Relaxed structures from a DFT study of interstitial B in GaAl7N8 (Cm)

They can include metastable forms and reference structures, such as a clean host or a free molecule. Learned potentials proposed many of the starting structures, and made any amorphous part.

A periodic cell (Al56BGa8N64, charge +3), relaxed in r2SCAN:
129
Lattice="-10.0192 -6.2314 0.0014 10.0192 -6.2314 -0.0014 -0.0004 -6.2314 10.7936" pbc="T T T"
N -1.894 -9.347 0.002
N 8.079 -6.251 0.003
N -1.94 -6.212 0.004
Al -2.505 -10.897 0.912
N 0.617 -10.891 0.933
Al 2.521 -10.904 0.91
Al -7.374 -7.785 0.899
Al -2.505 -7.797 0.912
N 0.617 -7.802 0.933
Al 2.521 -7.79 0.91
N 5.607 -7.759 0.918
Al 7.478 -7.794 0.902
N -4.395 -7.748 0.915
N -4.413 -4.703 0.919
Al -2.541 -4.669 0.903
Al 2.646 -4.678 0.897
N 5.624 -4.714 0.914
N 0.658 -4.401 1.055
N 0.658 -1.832 1.055
B 0.774 -3.117 1.795
Al -4.976 -10.916 2.704
N -1.902 -10.903 2.701
Al -0.008 -10.875 2.714
N 3.108 -10.905 2.696
Al 5.001 -10.904 2.701
N -6.881 -7.775 2.701
Al -4.976 -7.778 2.704
N -1.902 -7.791 2.701
Al -0.007 -7.819 2.715
N 3.107 -7.789 2.696
Al 5.001 -7.79 2.701
N 8.087 -7.78 2.703
N -1.933 -4.683 2.704
N 3.139 -4.688 2.7
Al -0.109 -13.855 2.794
Al -0.11 -4.839 2.796
N 0.67 -3.116 3.28
Al -2.527 -12.44 3.614
N 0.609 -12.418 3.618
Al 2.524 -12.447 3.599
Al -7.357 -9.347 3.597
N -4.423 -9.347 3.597
Al -2.516 -9.347 3.6
N 0.63 -9.347 3.56
Al 2.527 -9.347 3.6
N 5.593 -9.347 3.594
Al 7.47 -9.347 3.592
Al -2.528 -6.254 3.614
N 0.609 -6.276 3.619
N -4.398 -6.225 3.565
Al 2.524 -6.246 3.599
N 5.622 -6.238 3.564
N -1.897 -12.461 5.395
N 3.056 -12.46 5.393
Ga 5.007 -12.457 5.402
Al 0.001 -12.435 5.413
N -6.918 -9.347 5.397
Al -4.989 -9.347 5.406
N -1.955 -9.348 5.394
Ga -0.003 -9.347 5.394
N 3.11 -9.347 5.395
Al 5.008 -9.347 5.398
N 8.085 -9.347 5.371
Al 0.001 -6.26 5.413
N -1.897 -6.234 5.395
N 3.057 -6.234 5.394
Ga 5.007 -6.236 5.402
Ga -0.036 -15.578 5.508
Al -2.505 -14.005 6.302
N 0.627 -13.985 6.294
Al 2.531 -14.014 6.298
Al -7.488 -10.911 6.3
N -4.398 -10.875 6.32
Al -2.508 -10.905 6.3
N 0.626 -10.932 6.315
Al 2.521 -10.897 6.298
N 5.634 -10.868 6.314
Al 7.514 -10.921 6.3
N -4.398 -7.818 6.32
Al -2.508 -7.79 6.299
N 0.626 -7.762 6.315
Al 2.521 -7.797 6.298
N 5.634 -7.826 6.314
N 0.627 -4.709 6.294
Al -4.994 -14.024 8.091
N -1.88 -14.011 8.092
Al 0.011 -14.018 8.094
N 3.104 -14.022 8.093
Al 5.004 -14.019 8.091
Al -10.008 -10.907 8.095
N -6.916 -10.904 8.094
Al -5.015 -10.906 8.093
N -1.896 -10.904 8.095
Al -0.003 -10.906 8.062
N 3.125 -10.902 8.091
Al 5.025 -10.901 8.09
N 8.139 -10.915 8.09
N -1.896 -7.791 8.095
Al -0.004 -7.788 8.062
N 3.125 -7.792 8.091
N 0.615 -9.347 8.94
N 5.657 -9.347 8.943
Al -2.472 -15.579 8.983
N 0.594 -15.579 8.989
Al 2.504 -15.578 8.984
Al -7.476 -12.47 8.98
N -4.415 -12.461 8.993
Al -2.52 -12.457 8.973
Al 2.543 -12.456 8.979
N 5.605 -12.464 8.992
Al 7.5 -12.469 8.971
N 0.636 -12.44 8.962
N -4.411 -9.347 8.951
Al -2.537 -9.348 8.958
Al 2.532 -9.347 8.967
N 0.636 -6.253 8.961
Al -0.112 -9.347 10.594
Ga -0.038 -18.597 10.729
Ga -0.037 -12.557 10.731
Ga -4.965 -15.578 10.77
Al 0.007 -15.578 10.788
N 3.035 -15.578 10.789
Ga 4.987 -15.578 10.783
N -6.925 -12.461 10.792
Al -5.002 -12.455 10.783
N 3.095 -12.465 10.79
Al 5.017 -12.47 10.782
N -1.941 -9.347 10.775
N 3.088 -9.347 10.775

A periodic cell (Al56BGa8N64, charge +1), relaxed in r2SCAN:
129
Lattice="-10.0192 -6.2314 0.0014 10.0192 -6.2314 -0.0014 -0.0004 -6.2314 10.7936" pbc="T T T"
N -1.873 -9.347 0.001
Al 0.028 -9.347 0
N 3.034 -9.348 0.001
N -6.931 -6.278 0.025
Al -5.021 -6.251 0.008
N -1.938 -6.216 0.003
N 3.088 -6.185 0.025
Al 4.998 -6.212 0.007
N 8.081 -6.248 0.002
Al -2.475 -10.901 0.908
N 0.621 -10.899 0.929
Al 2.523 -10.931 0.911
N -4.357 -7.754 0.925
Al -2.476 -7.794 0.909
N 0.62 -7.796 0.93
Al 2.523 -7.764 0.911
N 5.598 -7.751 0.92
Al 7.476 -7.785 0.902
N -4.422 -4.712 0.921
Al -2.544 -4.678 0.903
N 5.662 -4.708 0.923
Al -7.432 -7.907 0.972
Al 2.587 -4.556 0.972
N 0.596 -4.487 1.009
N 0.597 -1.747 1.01
B 1.128 -3.114 1.804
Al -4.947 -10.923 2.713
N -1.884 -10.907 2.706
Al 0.011 -10.891 2.711
N 3.113 -10.9 2.704
Al 5.007 -10.91 2.707
Al -4.946 -7.772 2.714
N -1.884 -7.789 2.706
Al 0.011 -7.804 2.712
N 3.112 -7.795 2.704
Al 5.006 -7.785 2.707
N 8.07 -7.786 2.704
N -6.805 -7.711 2.744
N 3.214 -4.753 2.743
N -1.949 -4.677 2.705
Al -0.114 -13.917 2.763
Al -0.114 -4.778 2.763
N 0.607 -3.116 3.388
Al -7.421 -9.347 3.46
Al -2.5 -12.448 3.619
N 0.603 -12.448 3.609
Al 2.529 -12.449 3.603
N -4.383 -9.348 3.598
Al -2.492 -9.348 3.598
N 0.634 -9.348 3.565
Al 2.531 -9.348 3.599
N 5.59 -9.347 3.599
Al 7.473 -9.347 3.604
N -4.365 -6.215 3.579
Al -2.5 -6.246 3.618
N 0.603 -6.247 3.609
Al 2.529 -6.246 3.603
N 5.654 -6.248 3.577
N -6.929 -9.348 5.348
Ga -0.004 -15.579 5.408
N -1.893 -12.459 5.407
N 3.057 -12.454 5.402
Ga 5.008 -12.459 5.402
Al 0.009 -12.448 5.41
Al -5.017 -9.347 5.382
N -1.955 -9.348 5.401
Ga -0.005 -9.347 5.399
N 3.111 -9.347 5.4
Al 5.015 -9.347 5.403
N 8.078 -9.348 5.385
N -1.893 -6.236 5.407
Al 0.008 -6.246 5.41
N 3.057 -6.241 5.402
Ga 5.008 -6.234 5.402
Al -2.495 -14.013 6.307
N 0.623 -13.993 6.297
Al 2.525 -14.029 6.281
Al -7.495 -10.897 6.282
N -4.4 -10.867 6.318
Al -2.507 -10.905 6.306
N 0.622 -10.933 6.322
Al 2.517 -10.9 6.304
N 5.636 -10.871 6.319
Al 7.524 -10.913 6.306
N -4.401 -7.827 6.318
Al -2.508 -7.79 6.306
N 0.621 -7.761 6.322
Al 2.517 -7.794 6.304
N 5.636 -7.822 6.318
N 0.622 -4.701 6.297
Al -4.991 -14.026 8.097
N -1.875 -14.007 8.097
Al 0.021 -14.015 8.096
N 3.101 -14.017 8.094
Al 5.001 -14.015 8.093
Al -9.999 -10.911 8.097
N -6.918 -10.909 8.095
Al -5.018 -10.91 8.094
N -1.902 -10.904 8.101
Al -0.003 -10.905 8.082
N 3.127 -10.902 8.085
Al 5.027 -10.9 8.096
N 8.144 -10.919 8.095
N -1.902 -7.791 8.101
Al -0.004 -7.789 8.083
N 3.127 -7.792 8.084
N 5.684 -9.347 8.931
Al -2.453 -15.578 8.984
N 0.597 -15.578 8.99
Al 2.501 -15.579 8.985
Al -7.482 -12.483 9.005
N -4.418 -12.463 9.002
Al -2.515 -12.461 8.989
N 5.601 -12.463 9.001
Al 7.504 -12.466 8.987
N 0.633 -12.442 8.971
Al 2.538 -12.443 9.005
N -4.415 -9.347 8.951
Al -2.535 -9.347 8.97
N 0.6 -9.347 8.975
Al 2.53 -9.347 8.965
N 0.632 -6.253 8.97
Al -0.122 -9.349 10.672
N 3.166 -9.347 10.698
Ga -4.935 -15.579 10.769
Ga 4.985 -15.578 10.791
Ga -0.002 -12.468 10.784
N -1.966 -9.348 10.783
Ga -0.001 -6.227 10.784

A periodic cell (Al56BGa8N64, charge -1), relaxed in r2SCAN:
129
Lattice="-10.0192 -6.2314 0.0014 10.0192 -6.2314 -0.0014 -0.0004 -6.2314 10.7936" pbc="T T T"
N -1.885 -9.354 0.011
Al 0.016 -9.351 0.002
N 3.061 -9.351 0
Ga -5.021 -9.341 0.034
N -6.898 -6.238 0.009
N -1.971 -6.233 0.002
Ga -0.023 -6.235 0.012
N 3.107 -6.249 0.028
Al 5.01 -6.249 0.008
N -1.911 -3.122 0.008
Al -0.013 -3.116 0.017
N 3.043 -3.101 0.032
Al -2.497 -10.908 0.905
N 0.624 -10.881 0.916
Al 2.518 -10.915 0.902
Al -7.52 -7.779 0.921
N -4.385 -7.768 0.905
Al -2.498 -7.802 0.904
N 0.616 -7.825 0.921
Al 2.507 -7.791 0.905
N 5.635 -7.766 0.92
Al 7.524 -7.797 0.907
N -4.397 -4.703 0.927
Al -2.507 -4.673 0.916
Al 2.508 -4.681 0.91
N 5.627 -4.72 0.918
N 0.613 -4.644 0.925
N 0.606 -1.587 0.927
N -1.898 -10.919 2.696
Al -0.003 -10.915 2.689
N 3.11 -10.908 2.695
N -6.901 -7.788 2.696
Al -5.004 -7.832 2.661
N -1.889 -7.806 2.689
Al -0.004 -7.789 2.694
N 3.123 -7.778 2.672
Al 5.018 -7.794 2.688
N 8.122 -7.804 2.701
Al -5.008 -4.693 2.715
N -1.891 -4.669 2.707
Al 0.011 -4.673 2.706
N 3.13 -4.679 2.697
Al 5.026 -4.697 2.694
Al 0.003 -1.564 2.707
N -4.352 -6.297 3.424
N 0.589 -9.352 3.527
Al 2.468 -9.327 3.535
N 0.658 -3.118 3.545
Al -2.467 -12.474 3.611
N 0.593 -12.466 3.587
Al 2.498 -12.465 3.597
N -4.4 -9.376 3.583
Al -2.486 -9.358 3.596
Al 7.514 -9.354 3.619
Al -7.473 -9.349 3.592
N 5.597 -9.35 3.621
Al -2.473 -6.245 3.594
N 0.625 -6.235 3.579
Al 2.521 -6.233 3.585
N 5.649 -6.246 3.556
N 2.952 -9.178 5.282
Ga -4.987 -6.437 5.264
N -1.856 -12.455 5.403
N 3.053 -12.501 5.366
Ga -5.002 -12.432 5.394
Al 0.067 -12.442 5.412
N -6.898 -9.351 5.397
Al -4.991 -9.401 5.386
N -1.911 -9.364 5.389
Ga 0.058 -9.361 5.404
Ga -9.955 -9.322 5.386
N 8.159 -9.315 5.377
Al 4.845 -9.123 5.351
N -1.808 -6.272 5.366
Al 0.053 -6.242 5.381
N 3.061 -6.199 5.392
B 5.759 -11.128 6.193
Al -2.47 -14.02 6.292
N 0.644 -13.982 6.338
Al 2.531 -14.014 6.305
Al -7.494 -10.887 6.304
N -4.367 -10.89 6.322
Al -2.471 -10.909 6.303
N 0.708 -10.929 6.329
Al 7.745 -10.905 6.32
Al 2.739 -10.844 6.336
N -4.354 -7.958 6.324
Al -2.471 -7.795 6.285
N 5.663 -7.756 6.305
N 0.6 -7.742 6.344
Al 2.467 -7.739 6.309
N 0.636 -4.702 6.321
N 4.61 -10.437 6.577
N -1.895 -14.03 8.097
Al 0.001 -14.037 8.1
N 3.127 -14.021 8.106
Al -9.945 -10.908 8.123
N -6.888 -10.902 8.098
Al -4.983 -10.908 8.095
N -1.87 -10.911 8.096
Al 0.055 -10.907 8.093
Al -4.991 -7.787 8.076
N -1.909 -7.772 8.1
Al -0.015 -7.769 8.107
N 3.114 -7.804 8.099
Al 5.021 -7.824 8.078
N 8.229 -10.908 8.155
N 2.943 -10.915 8.306
Al 4.837 -10.825 8.326
Al -2.471 -15.593 8.998
N 0.63 -15.574 9.005
Al 2.526 -15.577 8.99
Al -7.465 -12.47 8.998
N -4.412 -12.473 8.988
Al -2.504 -12.466 8.981
N 0.581 -12.494 8.977
Al 2.463 -12.505 9.046
N 5.591 -12.438 8.989
Al 7.505 -12.439 8.977
N -4.374 -9.346 8.96
Al -2.474 -9.349 8.988
N 0.546 -9.318 9.016
Al 2.433 -9.317 9.042
N 5.663 -9.322 9.028
N 0.664 -6.24 8.97
Al -4.989 -12.467 10.791
N 8.059 -12.469 10.787
Ga -5.005 -9.354 10.788
Ga -0.005 -6.233 10.787

A periodic cell (Al56BGa8N64, charge -3), relaxed in r2SCAN:
129
Lattice="-10.0192 -6.2314 0.0014 10.0192 -6.2314 -0.0014 -0.0004 -6.2314 10.7936" pbc="T T T"
Al -7.562 -7.798 0.728
Al 2.501 -10.908 0.849
Al -2.526 -10.887 0.899
N 0.6 -10.868 0.892
Al -2.495 -7.782 0.903
N 0.62 -7.817 0.91
Al 2.519 -7.778 0.899
Al 7.501 -7.787 0.896
N -4.364 -7.746 0.903
N 5.608 -7.748 0.911
N -4.387 -4.703 0.909
Al -2.499 -4.671 0.904
N 5.605 -4.692 0.912
N 0.616 -4.626 0.909
Al 2.52 -4.647 0.916
N 0.565 -1.587 0.859
N -6.886 -7.792 2.341
N 3.126 -10.878 2.582
Al -5.035 -10.882 2.706
N -1.912 -10.879 2.682
Al -0.009 -10.891 2.679
Al -5.072 -7.753 2.7
N -1.87 -7.789 2.689
Al 0.025 -7.785 2.694
N 3.108 -7.785 2.699
Al 5.006 -7.78 2.704
N 8.115 -7.793 2.676
Al -5.014 -4.691 2.706
N -1.865 -4.658 2.688
Al 0.049 -4.641 2.704
N 3.105 -4.635 2.709
Al 0.012 -1.561 2.67
Al 2.491 -12.483 3.417
N 0.554 -12.453 3.507
N 0.636 -9.345 3.545
N -4.335 -6.224 3.529
N 0.659 -3.086 3.55
Al -2.456 -12.453 3.599
Al 2.544 -9.404 3.614
N -4.435 -9.329 3.586
Al -2.544 -9.326 3.581
N 5.609 -9.343 3.589
Al 7.517 -9.345 3.585
Al -2.48 -6.224 3.581
N 0.604 -6.223 3.589
Al 2.517 -6.197 3.589
N 5.65 -6.218 3.55
Al -7.416 -9.081 3.73
N -7.01 -7.488 4.649
N -1.827 -12.457 5.383
Ga -5.004 -12.442 5.395
Al 0.196 -12.444 5.385
B 3.048 -12.411 5.39
Ga 5 -12.339 5.439
Ga -9.979 -9.353 5.377
Al -5.059 -9.325 5.404
N -1.966 -9.328 5.37
Ga -0.028 -9.324 5.372
N 3.127 -9.303 5.415
Al 5.025 -9.345 5.407
N 8.104 -9.338 5.369
N 3.058 -6.302 5.387
N -1.889 -6.226 5.388
Al -0.001 -6.24 5.383
N -6.881 -9.642 5.548
Al 2.516 -14.162 6.34
Al -2.456 -14.002 6.279
N 0.598 -14.035 6.344
N -4.346 -10.875 6.317
Al -2.461 -10.913 6.281
Al 2.441 -10.88 6.298
Al 7.576 -10.88 6.301
N -4.371 -7.819 6.318
Al -2.524 -7.779 6.284
Al 2.505 -7.814 6.29
N 5.66 -7.797 6.308
N 0.61 -7.749 6.312
N 0.585 -4.745 6.331
Al -7.541 -11.05 6.355
N 0.524 -10.851 6.353
N 5.751 -10.763 6.376
N -1.897 -14.015 8.1
Al 0.003 -14.022 8.092
N -6.91 -10.948 8.128
Al -5.005 -10.903 8.073
N -1.915 -10.906 8.108
Al -0.025 -10.896 8.102
N 3.113 -10.855 8.107
Al 5.001 -10.883 8.072
N 8.14 -10.906 8.113
Al -5.025 -7.782 8.063
N -1.906 -7.779 8.089
Al -0.014 -7.789 8.079
N 3.111 -7.795 8.079
Al 5.023 -7.789 8.078
Al -0.001 -4.68 8.101
N 3.118 -14.091 8.157
N 0.623 -12.456 8.941
Al 2.534 -12.461 8.917
N -4.395 -9.343 8.947
N 0.615 -6.242 8.943
Al -2.498 -15.573 8.985
N 0.59 -15.588 8.993
Al 2.499 -15.614 8.995
Al -7.507 -12.481 8.969
N -4.416 -12.462 8.986
Al -2.521 -12.462 8.986
N 5.588 -12.453 8.982
Al 7.484 -12.456 8.971
Al 2.483 -9.352 8.952
Al -2.512 -9.343 8.977
N 0.573 -9.337 8.984
N 5.637 -9.334 8.961
N -6.923 -12.445 10.72
N 3.039 -9.372 10.71
N -1.903 -15.572 10.787
Al -0.001 -15.57 10.783
N 3.047 -15.572 10.781
Ga -5.033 -15.549 10.79
Al -5.014 -12.466 10.788
N -1.941 -12.456 10.782
Ga 0.016 -12.452 10.78
N 3.09 -12.451 10.777
N 8.031 -12.452 10.777
Ga 9.981 -12.451 10.768
Al 4.99 -12.449 10.779
Al -0.02 -9.351 10.771
Ga -5.022 -9.35 10.782
N -1.924 -9.345 10.78

A periodic cell (Al56BGa8N64, charge -2, atomic moments summing to 0.5 μB), relaxed in r2SCAN:
129
Lattice="-10.0192 -6.2314 0.0014 10.0192 -6.2314 -0.0014 -0.0004 -6.2314 10.7936" pbc="T T T"
Ga -5.027 -9.323 0
Al -7.558 -7.805 0.735
Al -2.524 -10.888 0.902
N 0.605 -10.869 0.901
Al 2.504 -10.907 0.862
Al -2.495 -7.783 0.906
N 0.62 -7.816 0.913
Al 2.516 -7.777 0.902
Al 7.502 -7.787 0.898
N -4.369 -7.747 0.91
N 5.611 -7.749 0.915
N -4.393 -4.703 0.916
Al -2.5 -4.67 0.909
N 5.607 -4.693 0.917
N 0.618 -4.627 0.913
Al 2.519 -4.649 0.92
N 0.57 -1.588 0.869
N -6.894 -7.801 2.37
N 3.115 -10.9 2.626
Al -5.034 -10.883 2.707
N -1.913 -10.881 2.688
Al -0.015 -10.887 2.682
Al -5.057 -7.755 2.7
N -1.872 -7.791 2.693
Al 0.022 -7.784 2.696
N 3.109 -7.783 2.699
Al 5.008 -7.78 2.704
N 8.11 -7.792 2.682
Al -5.009 -4.691 2.709
N -1.864 -4.654 2.692
Al 0.049 -4.64 2.707
N 3.103 -4.63 2.716
Al -0.003 -1.566 2.672
Al 2.451 -12.523 3.372
N 0.552 -12.455 3.527
N 0.634 -9.346 3.549
N -4.327 -6.223 3.533
Al -2.47 -12.453 3.598
Al 2.537 -9.379 3.602
N -4.438 -9.328 3.592
Al -2.543 -9.327 3.585
N 5.603 -9.345 3.593
Al 7.512 -9.345 3.587
Al -2.467 -6.223 3.582
N 0.603 -6.222 3.592
Al 2.514 -6.197 3.59
N 5.642 -6.219 3.553
N 0.663 -3.081 3.556
Al -7.416 -9.109 3.718
N -6.971 -7.448 4.677
N -1.85 -12.459 5.387
Al 0.119 -12.452 5.388
Ga -5.007 -12.446 5.397
B 3.124 -12.416 5.393
Ga 5.088 -12.351 5.44
Al -5.047 -9.328 5.408
N -1.966 -9.334 5.374
Ga -0.03 -9.327 5.375
N 3.119 -9.326 5.403
Al 5.028 -9.346 5.41
N 8.1 -9.333 5.373
N 3.058 -6.303 5.388
N -1.888 -6.226 5.394
Al 0.002 -6.241 5.387
Ga 0.025 -3.125 5.375
N -6.892 -9.626 5.53
Al 2.477 -14.226 6.338
Al -2.472 -14.006 6.287
N 0.594 -14.024 6.342
N -4.358 -10.874 6.319
Al -2.474 -10.91 6.289
N 0.525 -10.871 6.346
Al 2.428 -10.865 6.309
Al 7.587 -10.877 6.31
N -4.361 -7.823 6.325
Al -2.508 -7.783 6.293
N 0.611 -7.756 6.315
Al 2.505 -7.821 6.289
N 5.648 -7.8 6.311
N 0.587 -4.739 6.332
Al -7.54 -11.049 6.352
N 5.761 -10.76 6.381
N 3.11 -14.069 8.126
N -1.901 -14.015 8.101
Al -0.004 -14.021 8.101
Al -10.015 -10.912 8.108
N -6.91 -10.941 8.126
Al -5.006 -10.905 8.081
N -1.918 -10.907 8.108
Al -0.03 -10.899 8.105
N 3.11 -10.879 8.096
Al 5.009 -10.885 8.078
N 8.145 -10.906 8.12
Al -5.018 -7.782 8.068
N -1.901 -7.781 8.096
Al -0.009 -7.79 8.086
N 3.11 -7.802 8.08
Al 5.02 -7.791 8.084
N 0.621 -12.457 8.946
Al 2.527 -12.462 8.949
N 0.621 -6.242 8.948
Al -2.498 -15.575 8.991
N 0.595 -15.583 8.995
Al 2.502 -15.606 8.997
Al -7.503 -12.481 8.974
N -4.419 -12.463 8.99
Al -2.523 -12.463 8.99
N 5.589 -12.455 8.984
Al 7.49 -12.457 8.977
Al 2.486 -9.362 8.954
N -4.399 -9.343 8.951
Al -2.512 -9.343 8.983
N 0.577 -9.343 8.985
N 5.635 -9.336 8.964
N -6.921 -12.448 10.733
N 3.044 -9.375 10.715
N -1.902 -15.572 10.791
Al 0.001 -15.571 10.788
N 3.05 -15.572 10.787
Al -5.012 -12.466 10.791
N -1.945 -12.455 10.787
Ga 0.01 -12.451 10.787
N 3.094 -12.453 10.784
N 8.035 -12.452 10.782
Ga 9.984 -12.452 10.772
Al 4.996 -12.45 10.785
Al -0.019 -9.352 10.775
Ga -5.018 -9.347 10.787
N -1.923 -9.345 10.784

A periodic cell (Al56BGa8N64, atomic moments summing to 0.7 μB), relaxed in r2SCAN:
129
Lattice="-10.0192 -6.2314 0.0014 10.0192 -6.2314 -0.0014 -0.0004 -6.2314 10.7936" pbc="T T T"
N -1.888 -9.354 0.001
Ga -5.014 -9.33 0.034
Al 0.016 -9.35 0
N 3.063 -9.349 0
N -6.895 -6.235 0.009
N -1.962 -6.231 -0.001
Ga -0.015 -6.233 0.009
N 3.112 -6.241 0.02
Al 5.014 -6.242 0.014
N -1.907 -3.117 0.006
Al -0.008 -3.115 0.014
N 3.052 -3.101 0.022
Al -2.493 -10.906 0.903
N 0.626 -10.877 0.915
Al 2.519 -10.912 0.901
Al -7.514 -7.778 0.918
N -4.379 -7.755 0.911
Al -2.49 -7.799 0.898
N 0.62 -7.824 0.917
Al 2.511 -7.788 0.902
N 5.637 -7.761 0.918
Al 7.527 -7.794 0.905
N -4.39 -4.698 0.929
Al -2.498 -4.671 0.911
Al 2.514 -4.676 0.909
N 5.63 -4.71 0.917
N 0.621 -4.642 0.92
N 0.612 -1.586 0.926
N -1.895 -10.917 2.695
Al 0 -10.911 2.688
N 3.115 -10.905 2.699
Al -10.014 -7.792 2.703
N -6.893 -7.781 2.699
Al -4.997 -7.82 2.664
N -1.888 -7.806 2.685
Al 0.002 -7.791 2.688
N 3.127 -7.781 2.677
Al 5.022 -7.786 2.684
N 8.123 -7.802 2.701
Al -5.007 -4.68 2.706
N -1.885 -4.67 2.704
Al 0.019 -4.673 2.699
N 3.137 -4.672 2.696
Al 5.032 -4.686 2.695
N 0.596 -9.35 3.533
Al 2.473 -9.328 3.542
N -4.352 -6.272 3.47
N 0.658 -3.115 3.541
Al -2.47 -12.471 3.605
N 0.594 -12.463 3.59
Al 2.492 -12.46 3.588
N -4.398 -9.361 3.59
Al -2.484 -9.358 3.593
Al 7.517 -9.355 3.607
Al -7.47 -9.344 3.59
N 5.6 -9.345 3.618
Al -2.455 -6.246 3.585
N 0.636 -6.237 3.567
Al 2.529 -6.229 3.577
N 5.646 -6.24 3.56
N 2.974 -9.215 5.308
Al 4.847 -9.118 5.326
Ga -5.026 -6.468 5.255
N -1.773 -6.305 5.345
N -1.866 -12.462 5.401
N 3.063 -12.493 5.371
Ga -5.006 -12.429 5.395
Al 0.052 -12.444 5.408
Al -4.99 -9.393 5.39
N -1.916 -9.368 5.389
Ga 0.051 -9.366 5.402
Ga -9.954 -9.316 5.374
N -6.898 -9.346 5.399
N 8.143 -9.328 5.378
Al 0.088 -6.266 5.365
N 3.055 -6.204 5.392
B 5.871 -11.128 6.192
Al -2.477 -14.022 6.294
N 0.639 -13.981 6.333
Al 2.522 -14.018 6.31
Al 7.873 -10.951 6.285
Al -7.501 -10.888 6.304
N -4.371 -10.882 6.325
Al -2.473 -10.913 6.302
N 0.706 -10.936 6.325
Al 2.701 -10.854 6.33
N -4.356 -7.915 6.324
Al -2.456 -7.803 6.285
N 0.614 -7.758 6.344
N 5.647 -7.77 6.311
Al 2.477 -7.747 6.315
N 0.616 -4.706 6.315
N 4.733 -10.522 6.524
N -1.898 -14.026 8.093
Al 0 -14.034 8.1
N 3.127 -14.017 8.103
Al -9.944 -10.909 8.129
N -6.893 -10.899 8.095
Al -4.988 -10.903 8.099
N -1.87 -10.909 8.091
Al 0.048 -10.906 8.091
N 8.213 -10.911 8.135
Al -4.994 -7.787 8.091
N -1.904 -7.774 8.096
Al -0.008 -7.773 8.107
N 3.122 -7.802 8.1
Al 5.024 -7.798 8.093
N 2.964 -10.906 8.261
Al 4.835 -10.843 8.339
Al -2.471 -15.589 8.992
N 0.627 -15.573 9.002
Al 2.524 -15.575 8.991
Al -7.466 -12.466 9
N -4.407 -12.463 8.992
Al -2.499 -12.46 8.983
N 0.589 -12.488 8.97
Al 2.467 -12.498 9.038
N 5.595 -12.436 8.989
Al 7.511 -12.447 8.978
N -4.372 -9.343 8.958
Al -2.471 -9.349 8.988
N 0.554 -9.323 9.013
Al 2.438 -9.313 9.036
N 5.653 -9.325 9.007
N 0.663 -6.24 8.969
Al -4.988 -12.457 10.793
N 8.063 -12.466 10.784
Ga -5.004 -9.35 10.788
Ga -0.001 -6.232 10.789

A periodic cell (Al56BGa8N64, charge +2, atomic moments summing to 0.6 μB), relaxed in r2SCAN:
129
Lattice="-10.0192 -6.2314 0.0014 10.0192 -6.2314 -0.0014 -0.0004 -6.2314 10.7936" pbc="T T T"
N -1.884 -9.347 0.003
Al 0.018 -9.347 -0.001
N -6.923 -6.247 0.01
N -1.94 -6.215 0.006
N 3.096 -6.216 0.009
N 8.079 -6.248 0.004
Al -2.492 -10.899 0.911
N 0.617 -10.897 0.934
Al 2.52 -10.913 0.91
Al -7.407 -7.824 0.925
N -4.38 -7.751 0.921
Al -2.492 -7.796 0.911
N 0.617 -7.797 0.934
Al 2.52 -7.781 0.91
N 5.604 -7.757 0.922
Al 7.479 -7.79 0.903
N -4.416 -4.706 0.923
Al -2.541 -4.674 0.904
N 5.64 -4.712 0.92
Al 2.612 -4.639 0.924
N 0.64 -4.452 1.03
N 0.64 -1.78 1.03
B 1.001 -3.116 1.8
Al -4.967 -10.918 2.709
N -1.896 -10.905 2.704
Al -0.001 -10.885 2.715
N 3.107 -10.906 2.701
Al 5.001 -10.905 2.705
N -6.853 -7.752 2.719
Al -4.968 -7.776 2.709
N -1.896 -7.79 2.704
Al -0.001 -7.81 2.715
N 3.107 -7.788 2.701
Al 5.001 -7.788 2.705
N 8.079 -7.785 2.704
N -1.941 -4.678 2.705
N 3.166 -4.711 2.718
Al -0.109 -13.896 2.776
Al -0.109 -4.799 2.775
N 0.651 -3.116 3.348
Al 2.521 -12.452 3.602
Al -2.515 -12.445 3.616
N 0.602 -12.437 3.613
Al -7.394 -9.347 3.557
N -4.407 -9.347 3.598
Al -2.506 -9.347 3.598
N 0.631 -9.347 3.565
Al 2.529 -9.347 3.6
N 5.591 -9.347 3.598
Al 7.472 -9.347 3.6
N 0.602 -6.257 3.613
N -4.385 -6.221 3.571
Al -2.515 -6.25 3.616
Al 2.521 -6.242 3.602
N 5.634 -6.242 3.57
Ga -0.015 -15.579 5.444
N -1.898 -12.461 5.401
N 3.055 -12.458 5.399
Ga 5.006 -12.458 5.404
Al 0.002 -12.442 5.412
N -6.919 -9.347 5.382
Al -5.001 -9.347 5.398
N -1.959 -9.348 5.397
Ga -0.008 -9.347 5.398
N 3.107 -9.347 5.399
Al 5.008 -9.347 5.401
N 8.082 -9.347 5.38
Al 0.002 -6.252 5.411
N -1.898 -6.234 5.401
N 3.055 -6.236 5.399
Ga 5.006 -6.235 5.404
Al -2.5 -14.01 6.306
N 0.623 -13.989 6.296
Al 2.525 -14.022 6.294
Al -7.495 -10.904 6.296
N -4.398 -10.871 6.32
Al -2.506 -10.906 6.305
N 0.623 -10.932 6.319
Al 2.518 -10.899 6.304
N 5.634 -10.869 6.317
Al 7.519 -10.916 6.305
N -4.397 -7.822 6.32
Al -2.506 -7.789 6.304
N 0.623 -7.762 6.32
Al 2.518 -7.795 6.304
N 5.634 -7.825 6.316
N 0.623 -4.705 6.296
Al -4.994 -14.024 8.095
N -1.879 -14.011 8.097
Al 0.015 -14.017 8.096
N 3.104 -14.02 8.095
Al 5.004 -14.017 8.093
Al -10.004 -10.909 8.097
N -6.916 -10.906 8.097
Al -5.015 -10.908 8.095
N -1.9 -10.905 8.1
Al -0.004 -10.905 8.075
N 3.124 -10.902 8.092
Al 5.025 -10.901 8.094
N 8.14 -10.915 8.095
N -1.9 -7.79 8.1
Al -0.005 -7.79 8.075
N 3.124 -7.793 8.092
N 5.663 -9.347 8.941
Al -2.468 -15.579 8.987
N 0.593 -15.579 8.992
Al 2.499 -15.578 8.984
Al -7.482 -12.473 8.993
N -4.416 -12.462 8.999
Al -2.516 -12.46 8.982
Al 2.538 -12.452 8.992
N 5.604 -12.464 8.997
Al 7.504 -12.467 8.981
N 0.632 -12.441 8.97
N -4.41 -9.347 8.953
Al -2.531 -9.348 8.967
N 0.604 -9.347 8.964
Al 2.526 -9.347 8.972
N 0.632 -6.254 8.969
Al -0.113 -9.348 10.646
N 3.117 -9.347 10.749
Ga -0.018 -18.657 10.767
Ga -4.956 -15.578 10.774
N 3.035 -15.578 10.79
Ga 4.987 -15.578 10.788
Al -5.009 -12.466 10.793
Ga -0.018 -12.5 10.767
Al 5.011 -12.46 10.792
N -1.95 -9.348 10.784
